Relaxed crystal structures

Ta2NbW8 (C2/m), relaxed in r2SCAN:
{"group": "C2/m", "cell": {"a": 16.307, "b": 3.193, "c": 7.172, "beta": 105.35}, "sites": [["Ta", "4i", 0.2731, 0, 0.3596], ["Nb", "2a", 0, 0, 0], ["W", "4i", 0.0894, 0, 0.4529], ["W", "4i", 0.1809, 0, 0.912], ["W", "4i", 0.364, 0, 0.8188], ["W", "4i", 0.4543, 0, 0.2762]]}

W7Mo (R-3m), relaxed in r2SCAN:
{"group": "R-3m", "cell": {"a": 8.956, "c": 10.97}, "sites": [["W", "6c", 0, 0, 0.1251], ["W", "18h", 0.1666, 0.8334, 0.4583], ["W", "18h", 0.1666, 0.8334, 0.7083], ["Mo", "6c", 0, 0, 0.3751]]}

W7Mo (P4/mmm), relaxed in r2SCAN:
{"group": "P4/mmm", "cell": {"a": 4.478, "c": 6.335}, "sites": [["Mo", "1a", 0, 0, 0], ["W", "1b", 0, 0, 0.5], ["W", "1c", 0.5, 0.5, 0], ["W", "1d", 0.5, 0.5, 0.5], ["W", "4i", 0, 0.5, 0.2497]]}

TiW7 (Im-3m), relaxed in PBEsol:
{"group": "Im-3m", "cell": {"a": 6.294}, "sites": [["Ti", "2a", 0, 0, 0], ["W", "6b", 0, 0.5, 0.5], ["W", "8c", 0.25, 0.25, 0.25]]}

W4Mo (R-3m), relaxed in r2SCAN:
{"group": "R-3m", "cell": {"a": 4.477, "c": 13.698}, "sites": [["Mo", "3a", 0, 0, 0], ["W", "6c", 0, 0, 0.1999], ["W", "6c", 0, 0, 0.3999]]}
